Relaxed point defects in La2ZnGe3 (Imm2)

Each is one defect in a periodic cell, named by the atoms that it adds and removes. Nearby atoms may have rearranged, and its site needn't be the most stable one. Unless it was free, the lattice is the bulk crystal's, which may come from another functional.

One La vacancy (Ge27La17Zn9), relaxed in r2SCAN:
53
Lattice="-6.5291 -6.7057 -7.1974 6.5291 -6.7057 -7.1974 0 -26.823 -14.3949" pbc="T T T"
Ge -2.202 -35.733 -24.002
Ge 2.202 -35.733 -24.002
Zn 0 -31.273 -22.9
La -2.187 -33.529 -21.611
La 2.187 -33.529 -21.611
Ge -4.358 -31.306 -20.469
Ge 0 -31.306 -20.5
Ge 4.358 -31.306 -20.469
Ge 0 -26.823 -20.45
Ge -4.337 -29.087 -19.26
Ge 4.337 -29.087 -19.26
Ge 0 -29.102 -19.247
Ge 0 -24.544 -19.247
La -2.149 -26.823 -18.066
La 2.149 -26.823 -18.066
Ge 0 -28.935 -16.798
Ge 0 -24.711 -16.798
Ge -4.327 -24.619 -16.805
Ge 4.327 -24.619 -16.805
Ge 0 -20.117 -16.809
Zn -2.152 -24.373 -15.679
Zn 2.152 -24.373 -15.679
Zn -2.174 -20.117 -15.659
Zn 2.174 -20.117 -15.659
La 0 -22.352 -14.391
La -4.368 -22.339 -14.418
La 4.368 -22.339 -14.418
La 0 -17.882 -14.391
Ge -2.171 -15.634 -13.271
Ge 2.171 -15.634 -13.271
Ge -2.204 -20.117 -13.236
Ge 2.204 -20.117 -13.236
Ge -2.192 -17.853 -12.062
Ge 2.192 -17.853 -12.062
Ge -2.102 -13.411 -12.091
Ge 2.102 -13.411 -12.091
La 0 -20.117 -10.905
La -4.367 -15.632 -10.904
La 0 -15.632 -10.922
La 4.367 -15.632 -10.904
La 0 -11.191 -10.922
Ge -2.19 -13.411 -9.628
Ge 2.19 -13.411 -9.628
Zn 0 -13.411 -8.484
Zn -4.378 -9.156 -8.482
Zn 4.378 -9.156 -8.482
Zn 0 -8.961 -8.505
La -2.162 -11.189 -7.221
La 2.162 -11.189 -7.221
Ge 0 -8.929 -6.105
Ge 0 -6.706 -4.876
La -2.162 -4.486 -3.706
La 2.162 -4.486 -3.706

One Zn vacancy (Ge27La18Zn8), relaxed in r2SCAN:
53
Lattice="-6.5291 -6.7057 -7.1974 6.5291 -6.7057 -7.1974 0 -26.823 -14.3949" pbc="T T T"
Zn 0 -31.408 -22.822
La -2.152 -29.061 -21.6
La 2.152 -29.061 -21.6
Ge -4.354 -31.289 -20.434
Ge 4.354 -31.289 -20.434
Ge 0 -31.178 -20.401
Ge 0 -28.818 -19.291
Ge 0 -24.827 -19.291
Ge -4.355 -29.06 -19.231
Ge 4.355 -29.06 -19.231
La -2.171 -26.823 -18.035
La 2.171 -26.823 -18.035
Ge -4.355 -24.573 -16.775
Ge 4.355 -24.573 -16.775
Ge 0 -24.55 -16.814
Ge 0 -20.117 -16.819
Zn -2.162 -20.117 -15.652
Zn 2.162 -20.117 -15.652
Zn -2.164 -24.598 -15.645
Zn 2.165 -24.598 -15.645
La 0 -26.823 -14.396
La 0 -22.343 -14.376
La 0 -17.891 -14.376
Ge -2.268 -20.117 -13.249
Ge 2.269 -20.117 -13.249
Ge -2.175 -15.651 -13.237
Ge 2.176 -15.651 -13.237
Ge -2.174 -17.879 -12.034
Ge 2.174 -17.879 -12.034
Ge -2.171 -13.411 -12.049
Ge 2.171 -13.411 -12.049
La 0 -20.117 -10.885
La -4.373 -15.668 -10.875
La 4.374 -15.668 -10.875
La 0 -15.635 -10.846
La 0 -11.188 -10.846
Ge -2.18 -13.411 -9.6
Ge 2.18 -13.411 -9.6
Ge -2.174 -8.955 -9.578
Ge 2.175 -8.955 -9.578
Zn -4.364 -8.93 -8.448
Zn 4.365 -8.93 -8.448
Zn 0 -8.826 -8.427
Ge 0 -13.411 -8.258
La -2.152 -11.173 -7.205
La 2.152 -11.173 -7.205
La -2.164 -6.705 -7.168
La 2.164 -6.705 -7.168
Ge 0 -9.056 -6.006
Ge 0 -6.705 -4.879
La -2.156 -4.448 -3.678
La 2.156 -4.448 -3.678
Ge 0 -2.273 -2.419

One Ge vacancy (Ge26La18Zn9), relaxed in r2SCAN:
53
Lattice="-6.5291 -6.7057 -7.1974 6.5291 -6.7057 -7.1974 0 -26.823 -14.3949" pbc="T T T"
Zn 0 -31.293 -22.835
La -2.164 -29.053 -21.579
La 2.164 -29.053 -21.579
Ge -4.332 -31.293 -20.426
Ge 0 -31.293 -20.415
Ge 4.332 -31.293 -20.426
Ge 0 -26.663 -20.405
Ge 0 -28.982 -19.265
Ge -4.341 -29.054 -19.235
Ge 4.341 -29.054 -19.235
La -2.146 -26.815 -18.056
La 2.146 -26.815 -18.056
Ge 0 -24.588 -16.917
Ge -4.334 -24.588 -16.756
Ge 4.334 -24.588 -16.756
Ge 0 -20.112 -16.798
Zn -2.179 -20.137 -15.654
Zn 2.179 -20.137 -15.654
Zn -2.101 -24.588 -15.649
Zn 2.101 -24.588 -15.649
La 0 -26.804 -14.385
La 0 -22.372 -14.385
La 0 -17.882 -14.371
Ge -2.174 -20.118 -13.246
Ge 2.174 -20.118 -13.246
Ge -2.174 -15.646 -13.246
Ge 2.174 -15.646 -13.246
Ge -2.265 -17.882 -12.018
Ge 2.265 -17.882 -12.018
Ge -2.189 -13.416 -12.037
Ge 2.189 -13.416 -12.037
La 0 -20.097 -10.882
La -4.383 -15.655 -10.859
La 0 -15.667 -10.882
La 4.383 -15.655 -10.859
La 0 -11.176 -10.859
Ge -2.167 -13.401 -9.588
Ge 2.167 -13.401 -9.588
Ge -2.167 -8.951 -9.588
Ge 2.167 -8.951 -9.588
Zn -4.35 -8.921 -8.457
Zn 4.35 -8.921 -8.457
Zn 0 -13.515 -8.418
Zn 0 -8.838 -8.418
La -2.154 -11.176 -7.205
La 2.154 -11.176 -7.205
La -2.164 -6.711 -7.184
La 2.164 -6.711 -7.184
Ge 0 -9.101 -6.01
Ge 0 -6.782 -4.87
La -2.156 -4.47 -3.668
La 2.156 -4.47 -3.668
Ge 0 -2.24 -2.404
